Relaxed structures: amorphous SiO2/HfO2 with an oxide layer of 75% Be and 25% Mo

Each slab has the added oxide between SiO2 below and HfO2 above. Learned potentials melted, quenched and relaxed it. DFT then relaxed only its middle, for up to 12 steps.

A slab (Be6Hf24Mo2O108Si24), relaxed in r2SCAN:
164
Lattice="10.5 0 0 0 10.5 0 0 0 28" pbc="T T F"
O 6.786 10.088 5.028
O 9.535 0.22 5.234
O 4.285 0.281 5.221
O 1.712 0.873 5.157
O 4.627 8.132 5.288
O 4.343 5.45 5.535
O 7.779 2.079 5.588
O 3.583 2.873 5.58
O 2.183 6.984 5.603
Si 5.308 9.598 5.639
Si 8.001 0.454 5.766
Si 3.167 1.306 5.789
O 9.868 6.897 5.912
Si 0.483 0.132 5.968
Si 3.774 6.914 5.999
O 8.024 4.979 6.179
O 0.832 9.074 6.242
Si 4.42 4.039 6.363
Si 0.841 7.464 6.391
Si 7.532 3.424 6.511
O 5.934 3.531 6.57
Si 8.569 6.41 6.802
O 7.524 7.674 7.044
O 5.565 9.463 7.236
O 7.997 10.326 7.295
O 0.487 0.898 7.415
O 3.092 1.121 7.394
O 3.866 6.94 7.644
Si 7.041 9.083 7.798
O 8.294 2.97 7.863
O 3.903 4.361 7.877
O 1.005 6.893 7.915
O 9.058 6.115 8.312
Si 1.804 0.98 8.36
Si 3.947 5.738 8.75
Si 10.34 6.816 9.024
O 2.295 10.188 9.252
O 1.577 2.166 9.395
O 10.081 8.383 9.433
O 6.917 8.903 9.351
Si 8.234 3.157 9.515
O 5.351 5.695 9.523
O 2.847 5.886 9.915
O 9.77 3.267 9.96
O 7.456 4.473 10.081
O 7.613 1.744 10.198
O 0.313 5.995 10.289
O 4.246 8.645 10.289
Si 5.877 8.593 10.55
Si 0.677 2.805 10.576
Si 2.891 9.576 10.61
Si 6.351 5.532 10.79
Si 1.702 5.577 11.034
Si 10.198 8.92 10.954
O 9.104 10.152 11.047
O 6.467 7.208 11.134
Si 7.731 0.5 11.249
O 1.558 3.984 11.19
O 1.377 9.129 11.328
O 6.226 10.066 11.345
O 0.367 1.753 11.759
O 9.684 7.732 11.874
O 3.436 10.4 11.908
O 6.039 4.908 12.214
Be 4.941 0.196 12.469
O 1.87 6.266 12.457
O 7.576 1.057 12.763
O 5.072 1.781 12.925
Be 2.108 9.689 12.949
Be 6.577 2.274 13.047
O 2.377 2.392 13.248
Si 0.936 1.642 13.29
Si 9.106 7.32 13.329
O 8.191 6.045 13.383
Be 7.008 5.013 13.457
O 8.192 8.789 13.481
O 1.119 0.105 13.662
O 7.35 3.38 13.812
O 2.841 8.679 13.823
O 5.552 9.875 13.886
Si 3.799 2.196 13.953
O 10.393 2.375 14.307
Hf 1.73 6.852 14.415
O 10.308 7.421 14.36
O 4.16 3.673 14.509
Mo 7.212 9.851 14.512
O 3.85 6.324 14.639
O 3.714 1.016 15.019
Hf 8.642 2.639 15.075
O 6.327 5.283 15.147
O 7.871 0.841 15.312
O 1.319 5.228 15.538
Mo 4.624 5.076 15.587
Hf 3.376 9.628 15.582
O 7.249 8.849 15.92
O 1.991 8.14 16.076
O 8.292 3.272 16.928
O 5.211 3.647 16.917
O 4.858 9.258 16.87
O 3.416 5.619 17.066
O 8.074 6.35 17.3
O 5.611 6.399 17.285
O 2.465 10.366 17.327
O 2.552 2.871 17.423
Hf 1.582 4.695 17.425
Hf 6.831 4.704 17.634
Hf 6.691 8.009 17.738
Hf 1.252 8.631 17.864
Be 1.846 1.481 17.98
O 0.309 1.741 18.047
O 0.634 6.726 18.014
O 10.095 9.436 18.356
O 10.406 4.451 18.534
O 5.194 1.212 18.596
Hf 9.334 2.687 18.74
Hf 4.152 2.916 18.718
Hf 4.133 10.066 18.744
Hf 9.372 6.273 18.814
Hf 4.188 6.338 18.863
O 5.376 4.668 19.145
O 5.277 8.207 19.123
O 8.02 8.005 19.244
O 2.713 8.193 19.19
O 8.328 0.988 19.271
O 2.751 1.203 19.319
O 8.032 4.596 19.265
O 2.744 4.785 19.278
Be 9.212 10.183 19.33
O 3.973 2.899 20.912
O 9.224 2.896 20.908
O 3.974 6.398 20.911
O 9.223 6.394 20.909
O 3.973 9.896 20.911
O 9.222 9.894 20.909
O 1.445 2.896 21.107
O 6.695 2.895 21.106
O 1.445 6.397 21.106
O 6.694 6.395 21.104
O 1.445 9.897 21.107
O 6.694 9.895 21.104
Hf 2.557 1.147 21.395
Hf 7.807 1.145 21.391
Hf 2.558 4.648 21.395
Hf 7.808 4.645 21.391
Hf 2.559 8.147 21.394
Hf 7.807 8.146 21.392
Hf 5.222 2.895 22.496
Hf 10.47 2.895 22.495
Hf 5.221 6.394 22.495
Hf 10.47 6.394 22.494
Hf 5.221 9.894 22.496
Hf 10.472 9.894 22.495
O 1.116 1.145 22.919
O 3.924 1.148 22.869
O 6.366 1.145 22.917
O 9.173 1.148 22.866
O 1.114 4.645 22.917
O 6.366 4.644 22.917
O 9.174 4.647 22.867
O 3.924 4.652 22.871
O 1.116 8.146 22.919
O 3.924 8.148 22.87
O 6.367 8.144 22.915
O 9.174 8.146 22.867

A slab (Be6Hf24Mo2O108Si24), relaxed in r2SCAN:
164
Lattice="10.5 0 0 0 10.5 0 0 0 28" pbc="T T F"
O 10.209 9.089 5.142
O 7.659 10.104 5.133
O 9.969 1.146 5.23
O 5.818 1.536 5.247
O 5.078 9.391 5.207
O 4.571 6.675 5.323
O 2.568 8.235 5.342
O 1.618 2.688 5.493
Si 6.171 0 5.708
O 4.926 4.071 5.694
O 2.42 5.132 5.734
Si 9.177 10.267 5.663
Si 4.148 8.184 5.797
O 7.561 3.459 5.882
Si 1.2 8.951 5.856
O 1.77 10.483 5.868
Si 0.911 1.338 5.999
Si 6.017 2.934 6.086
Si 4.015 5.354 6.111
Si 1.333 4.062 6.327
O 10.188 4.301 6.334
Si 8.727 3.839 6.971
O 0.701 8.116 7.16
O 6.209 0.022 7.338
O 9.097 10.41 7.303
O 4.386 8.223 7.419
O 0.667 1.459 7.598
O 5.759 2.565 7.657
O 4.184 5.686 7.72
O 1.819 3.884 7.849
O 8.077 5.046 7.832
O 8.884 2.545 7.944
Si 9.695 1.157 8.188
Si 5.887 1.155 8.448
Si 4.749 7.035 8.48
O 6.361 6.863 8.69
Si 0.97 7.788 8.695
O 1.207 6.192 8.926
Si 7.446 5.765 9.135
Si 1.347 4.612 9.212
O 4.578 0.684 9.257
O 10.103 8.267 9.422
O 2.141 8.601 9.415
O 7.014 1.274 9.592
O 10.449 3.961 9.7
O 9.554 0.847 9.769
O 6.685 4.685 10.045
O 4.186 7.215 9.958
O 8.52 6.404 10.142
O 4.582 3.374 10.495
O 2.253 4.282 10.504
Si 8.253 1.461 10.56
Si 9.348 7.66 10.707
Si 3.1 8.184 10.676
Si 4.14 0.57 10.82
O 2.826 1.56 10.971
O 8.535 2.986 10.989
Si 3.138 3.134 11.206
Si 10.06 3.474 11.197
Si 5.689 4.312 11.202
O 3.725 9.565 11.179
O 8.339 8.769 11.369
O 5.24 0.941 11.908
O 0.376 2.313 11.934
O 10.328 7.311 11.898
O 2.466 7.458 11.936
O 8.055 0.741 12.013
O 10.198 4.763 12.163
O 4.989 5.403 12.185
O 6.27 3.389 12.461
Be 1.163 7.094 12.489
Si 8.706 9.843 12.498
O 10.34 10.14 12.696
Be 0.457 1.125 12.774
Be 5.857 1.93 12.776
O 3.232 3.401 12.822
Si 10.279 5.244 13.668
Hf 4.718 4.212 13.769
O 8.822 5.995 13.973
O 0.937 6.364 13.991
O 8.156 9.52 13.999
Be 0.482 9.937 14.126
O 0.815 0.968 14.392
O 5.549 2.13 14.359
O 6.018 6.034 14.507
O 10.409 3.943 14.622
O 0.169 8.77 15.084
O 8.591 1.393 15.171
Mo 7.549 6.036 15.272
Be 1.054 7.388 15.251
O 2.722 8.024 15.456
Hf 10.372 2.268 15.587
O 3.833 4.54 15.568
Hf 6.757 1.455 15.709
O 8.025 4.296 15.674
Hf 8.819 9.417 15.849
O 8.166 7.55 16.085
O 6.914 10.195 16.724
O 1.147 6.742 16.808
O 1.222 3.176 16.895
O 10.012 0.033 17.105
O 6.741 5.781 17.14
O 6.398 2.702 17.198
Mo 2.96 8.134 17.161
Hf 2.979 4.324 17.259
O 4.59 8.781 17.336
O 2.247 9.914 17.449
O 3.465 2.356 17.625
O 9.292 2.546 17.554
Hf 7.939 4.08 17.669
O 3.683 6.473 17.78
Be 2.903 0.914 18.124
O 9.604 4.883 18.521
Hf 0.295 6.531 18.61
O 9.752 8.18 18.556
Hf 0.519 9.764 18.59
Hf 5.962 9.835 18.582
Hf 0.355 3.067 18.68
O 4.444 4.366 18.707
Hf 5.555 6.132 18.678
O 4.328 0.515 18.768
Hf 5.169 2.448 18.792
O 1.474 1.187 19.096
O 1.625 4.647 19.088
O 1.808 8.03 19.063
O 6.52 7.977 19.147
O 6.81 1.067 19.226
O 6.844 4.516 19.271
O 0.403 2.806 20.805
O 5.653 2.808 20.809
O 0.408 6.309 20.807
O 5.656 6.307 20.808
O 0.406 9.811 20.808
O 5.656 9.809 20.809
O 2.931 2.808 21.007
O 8.182 2.807 21.004
O 2.935 6.306 21.005
O 8.184 6.307 21.002
O 2.934 9.808 21.005
O 8.183 9.808 21.012
Hf 1.821 1.056 21.29
Hf 7.071 1.057 21.294
Hf 1.821 4.557 21.292
Hf 7.07 4.557 21.291
Hf 1.823 8.057 21.291
Hf 7.072 8.057 21.293
Hf 4.406 2.807 22.396
Hf 9.658 2.806 22.392
Hf 4.408 6.306 22.395
Hf 9.657 6.306 22.393
Hf 4.408 9.807 22.394
Hf 9.66 9.806 22.396
O 0.456 1.058 22.765
O 3.263 1.058 22.818
O 5.704 1.059 22.767
O 8.514 1.059 22.82
O 0.453 4.557 22.762
O 3.262 4.558 22.82
O 5.704 4.556 22.765
O 8.512 4.557 22.815
O 0.455 8.058 22.764
O 3.264 8.058 22.817
O 5.705 8.055 22.765
O 8.514 8.054 22.819

A slab (Be6Hf24Mo2O108Si24), relaxed in r2SCAN:
164
Lattice="10.5 0 0 0 10.5 0 0 0 29" pbc="T T F"
O 7.376 3.233 5.277
O 6.539 0.26 5.685
Si 7.037 1.801 6.062
O 9.09 5.178 6.177
O 6.461 5.6 6.231
Si 7.638 4.477 6.318
O 8.537 1.467 6.59
O 10.352 9.984 6.647
O 4.227 7.091 6.691
O 6.605 8.215 6.75
O 5.668 2.308 6.802
O 0.634 2.072 6.87
O 10.481 7.232 6.905
Si 6.073 9.755 6.902
O 4.453 9.65 7.039
Si 5.798 6.813 7.06
Si 9.944 0.983 7.177
O 2.06 8.692 7.172
O 3.15 3.108 7.267
O 0.946 4.693 7.279
Si 10.15 5.696 7.303
Si 0.469 8.68 7.422
Si 3.575 8.362 7.509
Si 1.544 3.213 7.608
O 7.687 3.846 7.816
Si 4.573 2.698 7.928
O 6.627 10.364 8.318
O 5.784 6.479 8.667
O 9.738 0.863 8.777
O 5.279 3.87 8.842
O 9.519 5.755 8.796
O 4.537 1.378 8.884
O 0.088 8.867 9.004
O 3.736 7.984 9.098
O 1.504 2.949 9.196
Si 6.876 3.673 9.2
Si 5.978 0.838 9.449
O 1.678 0.375 9.702
O 6.978 2.123 9.703
Si 0.119 10.343 9.736
Si 4.771 6.958 9.818
O 7.324 4.83 10.173
Si 2.009 1.865 10.275
Si 8.761 5.601 10.258
O 3.768 5.801 10.385
O 5.783 0.014 10.791
O 3.464 2.074 10.927
O 8.343 7.012 10.974
O 5.675 7.499 11.015
O 9.543 4.526 11.197
O 10.201 10.437 11.34
O 1.118 2.081 11.595
Si 2.984 5.69 11.763
O 1.493 6.427 11.879
Si 7.043 7.448 11.923
Si 3.707 2.835 12.34
O 2.84 4.195 12.273
Si 0.066 1.177 12.377
O 5.274 3.109 12.437
O 7.156 9.005 12.437
Si 6.134 10.266 12.35
O 9.373 2.176 12.643
Si 9.147 3.798 12.617
O 6.873 1.073 12.962
O 7.582 3.745 13.026
O 3.61 6.601 12.954
O 4.714 10.075 13.119
O 6.925 6.465 13.157
O 1.966 8.993 13.305
Si 6.501 2.599 13.368
O 3.268 1.966 13.607
Mo 1.669 7.273 13.556
O 9.991 4.566 13.696
O 0.781 0.832 13.86
Hf 3.063 0.088 14.051
O -0.001 7.114 14.089
Be 6.255 6.008 14.428
Be 3.966 6.199 14.45
Be 10.002 5.699 14.6
O 4.824 4.968 14.787
O 5.154 7.288 14.909
O 6.184 2.584 14.971
O 2.469 6.625 15.05
Si 0.857 1.557 15.423
O 0.968 3.13 15.529
O 3.775 9.418 15.539
O 7.102 5.456 15.676
O 2.287 0.865 15.94
O 10.001 5.426 16.111
Hf 5.82 4.033 16.224
O 6.71 8.975 16.214
O 10.117 1.006 16.277
Mo 5.036 8.429 16.276
Be 0.531 4.268 16.36
Be 8.288 5.844 16.536
Be 8.116 8.708 16.847
O 8.67 7.319 17.075
O 4.441 7.177 17.488
O 4.29 4.508 17.641
O 1.117 4.577 17.851
O 8.347 4.983 17.9
O 4.569 9.681 17.891
O 8.507 9.781 17.883
O 1.306 7.123 17.992
O 1.158 9.773 17.979
Hf 2.925 0.446 18.058
O 6.46 3.054 18.14
Hf 10.067 0.596 18.223
Hf 10.031 6.163 18.216
Hf 2.923 5.965 18.277
O 1.379 1.726 18.613
O 4.019 1.82 18.92
O 9.525 2.373 19.131
Hf 7.987 3.732 19.323
O 6.533 7.542 19.264
Hf 4.778 3.519 19.359
Hf 0.935 3.397 19.52
Hf 1.243 8.553 19.549
O 9.835 7.555 19.628
Hf 4.875 8.582 19.557
Hf 8.065 8.737 19.584
O 3.11 7.343 19.729
O 2.853 4.544 19.858
O 9.944 4.813 19.938
O 2.872 9.945 19.934
O 9.992 10.052 20.035
O 6.361 4.656 20.094
O 6.424 9.948 20.061
O 1.166 3.55 21.644
O 4.66 3.55 21.642
O 8.163 3.555 21.638
O 1.161 8.801 21.64
O 4.669 8.802 21.639
O 8.159 8.803 21.641
O 1.162 0.826 21.84
O 4.665 0.826 21.834
O 8.163 0.831 21.825
O 1.165 6.075 21.836
O 4.663 6.077 21.832
O 8.162 6.078 21.833
Hf 2.914 4.961 22.128
Hf 6.412 4.962 22.123
Hf 9.913 4.964 22.123
Hf 2.913 10.213 22.123
Hf 6.415 10.21 22.123
Hf 9.91 10.213 22.124
Hf 1.163 2.299 23.228
Hf 4.665 2.295 23.225
Hf 8.163 2.297 23.22
Hf 1.163 7.547 23.224
Hf 4.665 7.547 23.223
Hf 8.162 7.547 23.225
O 6.417 1.146 23.648
O 2.913 3.589 23.602
O 6.412 3.588 23.594
O 9.911 3.591 23.595
O 9.913 6.399 23.649
O 2.913 8.84 23.592
O 6.412 8.839 23.599
O 9.908 8.84 23.596
O 2.915 1.148 23.651
O 9.908 1.149 23.651
O 2.915 6.399 23.651
O 6.412 6.396 23.65

A slab (Be6Hf24Mo2O108Si24), relaxed in r2SCAN:
164
Lattice="10.5 0 0 0 10.5 0 0 0 29" pbc="T T F"
O 6.931 1.698 5.497
O 6.355 4.455 5.727
O 7.755 9.486 5.722
O 8.863 3.273 5.846
O 6.727 7.056 5.997
Si 7.271 3.165 6.141
O 9.401 7.14 6.085
Si 6.895 0.259 6.299
O 0.881 2.665 6.335
O 5.298 10.439 6.301
O 4.234 6.1 6.412
Si 8.002 7.991 6.383
Si 5.842 5.8 6.542
O 1.516 6.285 6.55
O 3.029 1.208 6.919
O 3.01 3.944 6.942
Si 10.006 3.238 6.984
Si 2.876 5.554 7.135
Si 10.464 6.344 7.091
Si 2.219 2.569 7.253
O 10.113 4.796 7.429
Si 4.367 0.51 7.505
O 7.133 3.147 7.754
O 7.339 0.576 7.858
O 8.03 8.326 7.968
O 6.109 5.636 8.13
O 9.803 2.257 8.302
O 5.075 1.674 8.407
O 10.271 7.116 8.514
O 4.183 9.731 8.467
Si 6.678 1.872 8.625
O 2.779 5.827 8.735
O 1.797 2.549 8.833
Si 8.895 7.682 9.173
Si 0.467 1.734 9.349
O 0.733 0.117 9.379
O 5.332 7.675 9.47
Si 6.264 6.349 9.556
O 1.884 8.28 9.598
Si 4.858 9.171 9.838
O 7.843 6.698 9.894
Si 2.392 6.769 10.05
O 7.063 2.224 10.121
O 9.59 8.68 10.269
Si 0.778 9.267 10.28
O 6.268 9.791 10.441
O 5.729 5.302 10.63
O 0.022 2.005 10.872
O 1.134 6.4 10.978
O 3.769 9.506 10.988
O 3.583 6.706 11.123
O 3.69 1.585 11.636
O 10.386 4.47 11.565
Si 7.243 2.223 11.71
Si 4.622 5.638 11.812
Be 9.847 8.374 11.892
O 0.652 9.217 11.894
Be 4.334 2.888 11.956
Si 10.069 2.999 12.035
Si 6.648 9.98 12.018
O 7.669 0.719 12.104
Si 3.839 0.111 12.204
O 3.841 4.284 12.153
Si 0.327 5.854 12.237
O 8.472 3.084 12.266
O 5.92 2.793 12.442
O 9.649 6.997 12.567
O 7.458 8.784 12.754
O 5.327 10.34 12.845
O 5.46 6.361 12.958
O 2.792 10.259 13.35
O 0.234 2.588 13.492
O 0.751 5.626 13.763
Be 5.958 3.2 13.944
Be 6.369 5.882 14.044
Si 7.521 8.498 14.379
O 7.465 6.873 14.58
O 6.311 4.488 14.679
O 8.431 1.631 14.835
O 3.561 6.073 14.75
Hf 9.722 6.545 14.799
Hf 1.997 9.252 14.797
O 9.075 8.655 14.851
O 5.777 2.196 15.076
Mo 9.752 2.761 15.066
O 9.238 4.45 15.101
O 6.661 9.557 15.234
O 0.778 7.719 15.417
O 0.68 10.31 15.698
Be 6.234 3.589 16.011
Hf 6.841 0.884 16.072
O 2.861 3.751 16.105
O 3.395 8.862 16.081
Mo 3.638 5.349 16.249
O 0.08 2.44 16.545
Hf 10.059 9.002 16.674
O 7.422 2.849 16.931
O 9.295 6.779 16.87
O 5.115 4.158 17.013
O 8.626 0.112 17.119
O 2.221 6.118 17.317
O 4.751 6.63 17.307
O 2.44 1.142 17.383
O 5.302 1.187 17.479
Hf 3.602 2.681 17.793
Hf 3.101 8.023 17.801
O 1.323 9.029 18.065
Be 0.172 2.713 18.253
Si 7.85 3.165 18.481
O 1.561 3.439 18.517
O 9.4 3.553 18.585
O 9.332 8.62 18.696
Hf 8.905 6.62 18.798
Hf 1.923 0.257 18.979
O 7.047 4.476 18.953
Hf 5.413 5.616 19.007
O 3.722 9.479 19.029
Hf 8.659 10.462 19.113
Hf 5.262 0.177 19.177
O 3.826 4.295 19.159
Hf 1.954 5.249 19.206
O 6.89 9.677 19.237
O 0.093 1.204 19.259
O 7.401 1.829 19.417
O 0.25 6.427 19.536
O 7.029 6.93 19.538
O 3.643 1.566 19.612
O 3.524 6.8 19.576
O 1.883 0.396 21.222
O 5.385 0.396 21.221
O 8.881 0.39 21.219
O 1.877 5.645 21.22
O 5.383 5.647 21.217
O 8.886 5.64 21.217
O 1.883 2.921 21.41
O 5.383 2.922 21.408
O 8.883 2.916 21.413
O 1.883 8.171 21.411
O 5.383 8.173 21.409
O 8.884 8.167 21.41
Hf 0.133 1.802 21.702
Hf 3.633 1.805 21.703
Hf 7.132 1.803 21.704
Hf 0.132 7.051 21.703
Hf 3.631 7.057 21.7
Hf 7.132 7.054 21.698
Hf 1.882 4.389 22.801
Hf 5.383 4.39 22.799
Hf 8.883 4.388 22.802
Hf 1.883 9.638 22.803
Hf 5.384 9.639 22.802
Hf 8.883 9.636 22.802
O 0.131 0.428 23.174
O 3.633 0.43 23.173
O 7.133 0.43 23.178
O 0.134 3.237 23.228
O 3.633 3.24 23.228
O 7.13 3.24 23.228
O 0.13 5.678 23.178
O 3.631 5.681 23.169
O 7.132 5.681 23.17
O 0.133 8.487 23.23
O 3.634 8.488 23.23
O 7.132 8.488 23.225

A slab (Be6Hf24Mo2O108Si24), relaxed in r2SCAN:
164
Lattice="10.5 0 0 0 10.5 0 0 0 29" pbc="T T F"
O 0.493 5.216 5.48
O 2.573 7.153 5.668
O 10.473 7.84 5.923
O 10.097 2.412 6.083
Si 1.056 6.641 6.105
O 5.292 7.533 6.187
O 3.752 9.564 6.22
O 7.954 8.522 6.333
Si 0.107 3.94 6.472
O 7.368 5.939 6.548
Si 3.743 7.962 6.52
O 5.491 1.182 6.686
Si 6.806 7.455 6.803
O 10.063 10.273 6.81
Si 9.496 8.738 6.875
O 2.925 1.389 6.959
Si 4.159 0.345 7.112
O 8.011 1.134 7.22
Si 9.605 1.288 7.192
O 1.523 3.655 7.176
O 6.892 3.44 7.34
O 9.396 4.462 7.41
Si 6.64 1.864 7.617
Si 7.82 4.749 7.573
O 1.114 6.364 7.697
Si 2.595 2.684 7.849
O 3.295 7.754 8.084
O 3.906 3.559 8.169
O 6.683 7.696 8.415
O 9.544 8.254 8.436
O 5.128 5.672 8.637
O 4.412 10.347 8.648
O 10.08 1.79 8.686
Si 2.109 6.927 8.829
O 7.615 5.301 9.091
O 6.284 1.548 9.183
O 2.072 2.208 9.286
Si 4.027 4.717 9.29
Si 6.416 6.373 9.299
O 2.704 5.621 9.537
Si 5.376 0.379 9.845
O 1.31 7.868 9.841
Si 10.184 7.868 9.846
Si 0.533 2.394 9.859
O 0.175 3.968 9.997
O 9.658 6.425 10.31
O 6.149 9.632 10.548
O 4.293 4.219 10.803
O 6.306 6.955 10.792
Si 9.771 4.938 10.945
O 9.802 9.038 10.867
O 4.586 1.171 10.991
O 0.298 1.682 11.32
O 8.502 4.185 11.588
Si 6.367 8.394 11.564
Si 4.112 4.369 12.415
O 0.031 5.124 12.393
O 7.771 8.472 12.371
Si 9.281 9.014 12.385
Si 4.788 1.495 12.548
O 5.232 8.294 12.723
Si 10.228 1.388 12.823
O 9.319 0.046 12.863
O 4.893 3.057 12.944
Be 9.281 4.045 12.916
O 4.737 5.759 12.904
O 3.246 1.028 13.053
O 2.647 4.379 13.12
O 5.923 0.693 13.291
O 10.225 7.978 13.268
Be 10.395 6.251 13.442
O 9.517 2.646 13.585
Si 5.13 7.051 13.763
O 0.845 1.095 13.985
Be 1.116 7.971 14.03
O 1.343 6.471 14.197
O 9.141 5.569 14.317
O 6.62 6.621 14.334
Si 2.035 4.996 14.514
O 2.001 9.132 14.483
Mo 2.737 0.255 14.606
Be 5.984 0.684 14.81
O 0.758 4.115 14.962
O 4.315 7.422 15.062
O 4.372 0.067 15.158
Mo 7.96 6.196 15.483
Hf 0.274 2.403 15.619
O 6.92 1.191 15.811
O 3.006 4.931 15.775
O 2.14 1.351 15.951
O 8.656 7.642 16.19
Be 4.751 7.043 16.454
O 7.754 5.015 16.717
O 9.364 2.309 16.998
O 6.133 7.054 17.213
O 1.196 3.068 17.504
O 3.705 6.722 17.547
Hf 7.602 1.241 17.62
O 8.833 10.031 17.605
O 3.735 2.947 17.68
O 1.179 6.535 17.678
O 1.113 9.962 17.729
O 3.573 9.992 17.713
O 6.306 9.966 17.668
Hf 2.584 4.755 17.772
Hf 7.583 8.457 17.873
O 6.826 3.113 18.023
Hf 2.55 1.26 18.066
Hf 2.4 8.31 18.133
Be 7.578 4.458 18.403
O 9.141 4.699 18.874
Hf 10.27 2.938 19.027
O 9.178 7.992 19.064
Hf 10.196 10.013 19.114
Hf 5.16 3.022 19.153
O 4.003 4.854 19.247
Hf 10.385 6.352 19.188
Hf 5.13 6.574 19.155
Hf 5.029 10.049 19.206
O 9.167 1.316 19.358
O 3.944 1.282 19.511
O 6.543 5.01 19.532
O 3.893 8.248 19.525
O 6.42 1.19 19.568
O 1.192 1.323 19.572
O 1.211 4.704 19.562
O 6.485 8.236 19.613
O 1.143 8.236 19.672
O 0.058 3.02 21.259
O 5.306 3.026 21.269
O 0.055 6.519 21.26
O 5.306 6.522 21.27
O 0.057 10.019 21.263
O 5.306 10.022 21.267
O 2.587 3.017 21.463
O 7.836 3.018 21.454
O 2.586 6.52 21.465
O 7.833 6.516 21.461
O 2.586 10.018 21.466
O 7.836 10.018 21.453
Hf 1.473 1.268 21.748
Hf 6.721 1.268 21.744
Hf 1.474 4.768 21.745
Hf 1.472 8.267 21.748
Hf 6.721 8.268 21.747
Hf 6.719 4.766 21.752
Hf 9.309 3.015 22.844
Hf 9.31 6.514 22.846
Hf 9.307 10.016 22.845
Hf 4.059 3.018 22.856
Hf 4.059 6.518 22.857
Hf 4.06 10.018 22.855
O 0.104 1.271 23.219
O 5.356 1.271 23.221
O 0.105 4.765 23.216
O 5.356 4.769 23.231
O 0.105 8.264 23.219
O 5.358 8.271 23.225
O 2.914 1.268 23.28
O 8.163 1.266 23.268
O 2.913 4.769 23.276
O 8.164 4.764 23.274
O 2.915 8.269 23.279
O 8.164 8.269 23.269

A slab (Be6Hf24Mo2O108Si24), relaxed in r2SCAN:
164
Lattice="10.5 0 0 0 10.5 0 0 0 28" pbc="T T F"
O 1.396 0.926 5.091
O 4.021 1.155 5.133
O 2.792 8.955 5.138
O 6.609 2.054 5.286
O 0.823 3.657 5.396
O 9.337 1.757 5.538
Si 2.76 0.124 5.551
O 4.261 6.503 5.588
O 4.731 3.863 5.661
Si 0.438 2.083 5.781
Si 5.057 2.26 5.819
O 1.676 6.366 5.985
Si 2.963 7.455 5.969
O 9.622 5.495 6.198
Si 7.914 2.068 6.292
Si 0.707 5.04 6.335
Si 5.08 5.308 6.386
O 6.716 5.609 6.399
O 8.079 3.522 6.996
Si 8.201 5.135 6.968
O 2.84 0.066 7.17
O 0.707 1.94 7.363
O 5.08 1.998 7.432
O 3.342 8.028 7.446
O 7.493 1.018 7.482
O 5.368 9.921 7.745
O 1.086 4.467 7.847
O 4.499 5.243 7.915
Si 3.788 9.513 7.939
Si 6.01 0.874 8.161
O 8.447 5.785 8.425
Si 0.792 3.009 8.566
O 9.286 8.292 8.556
O 9.232 0.599 8.946
O 9.91 3.276 9.403
Si 8.9 6.969 9.437
Si 9.7 9.614 9.395
Si 4.948 5.275 9.459
O 0.788 9.624 9.489
O 3.413 9.611 9.531
O 1.856 2.437 9.634
O 6.477 0.744 9.716
O 6.33 4.46 9.799
O 5.12 6.821 9.96
Si 8.059 0.621 10.136
O 3.797 4.578 10.318
O 7.63 7.372 10.32
O 10.189 6.757 10.449
Si 2.078 9.579 10.446
O 8.688 9.719 10.736
Si 9.412 3.031 10.924
O 8.316 1.859 11.093
Si 6.245 7.165 11.088
Si 1.71 2.031 11.212
O 1.907 8.146 11.23
O 2.021 0.434 11.378
O 8.512 4.298 11.433
Si 6.843 4.375 11.37
O 1.663 5.387 11.43
Si 0.947 6.833 11.486
O 0.227 2.506 11.727
Si 3.029 4.532 11.719
O 2.725 2.971 12.045
O 6.467 5.84 12.002
O 5.763 8.426 11.993
O 6.043 3.244 12.148
O 3.796 5.192 12.948
O 0.557 6.968 13.085
O 8.847 8.211 13.205
Be 6.377 2.799 13.518
Si 5.412 8.623 13.574
Be 10.347 8.278 13.713
O 0.408 9.776 13.754
O 4.435 9.825 13.965
O 7.699 3.219 14.2
O 5.007 7.197 14.161
Be 8.384 4.513 14.446
Si 4.182 5.829 14.388
O 7.78 5.976 14.398
O 6.784 8.954 14.414
O 2.49 1.251 14.51
O 5.848 1.844 14.724
Mo 8.092 7.665 14.716
O 0.018 1.867 14.782
Mo 0.982 0.359 15.017
Hf 0.89 5.967 14.98
O 2.775 6.413 15.014
O 1.657 4.101 15.248
O 5.117 4.807 15.218
Hf 4.249 0.798 15.268
O 9.687 4.498 15.261
O 10.02 7.761 15.262
Be 7.166 2.409 15.384
Be 0.308 3.277 15.411
O 1.863 9.707 16.12
O 7.862 8.019 16.568
O 10.45 0.436 16.824
O 3.865 2.799 16.803
O 7.399 2.967 16.802
O 7.484 0.313 17.002
O 0.656 5.847 16.995
O 3.947 0.071 17.098
O 0.35 3.128 17.091
O 7.386 5.44 17.124
Hf 5.583 4.324 17.17
Hf 2.269 4.14 17.295
O 3.864 5.462 17.322
Hf 8.987 9.659 17.338
Hf 9.072 4.214 17.421
Be 2.507 9.681 17.628
O 2.339 8.114 18.242
O 5.692 7.943 18.347
Hf 3.972 1.517 18.543
Hf 7.251 1.566 18.548
Hf 7.39 6.915 18.483
Hf 0.387 1.61 18.55
O 5.614 2.826 18.606
Hf 4.038 6.94 18.635
Hf 0.612 6.966 18.638
O 9.358 8.042 18.571
O 2.171 2.718 18.747
O 9.057 2.722 18.768
O 2.07 0.187 18.873
O 9.17 0.202 19.049
O 5.722 5.508 19.021
O 9.268 5.505 18.968
O 5.662 0.369 19.126
O 2.085 5.518 19.069
O 0.419 1.411 20.671
O 3.928 1.411 20.673
O 7.418 1.411 20.674
O 0.423 6.662 20.671
O 3.926 6.66 20.672
O 7.42 6.661 20.672
O 0.423 4.131 20.86
O 3.925 4.13 20.862
O 7.427 4.131 20.864
O 0.419 9.382 20.874
O 3.922 9.381 20.871
O 7.417 9.38 20.873
Hf 2.174 5.245 21.149
Hf 5.675 5.248 21.149
Hf 9.174 5.245 21.151
Hf 2.17 10.493 21.155
Hf 5.67 10.498 21.161
Hf 9.167 10.494 21.158
Hf 0.421 2.658 22.254
Hf 3.923 2.659 22.256
Hf 7.423 2.66 22.258
Hf 0.419 7.905 22.261
Hf 3.921 7.906 22.261
Hf 7.417 7.905 22.262
O 2.171 1.359 22.627
O 5.671 1.363 22.637
O 9.168 1.36 22.63
O 2.17 6.606 22.627
O 5.672 6.608 22.631
O 9.171 6.608 22.629
O 2.172 3.801 22.674
O 5.673 3.805 22.675
O 9.175 3.803 22.68
O 2.17 9.048 22.683
O 9.167 9.049 22.685
O 5.668 9.052 22.689
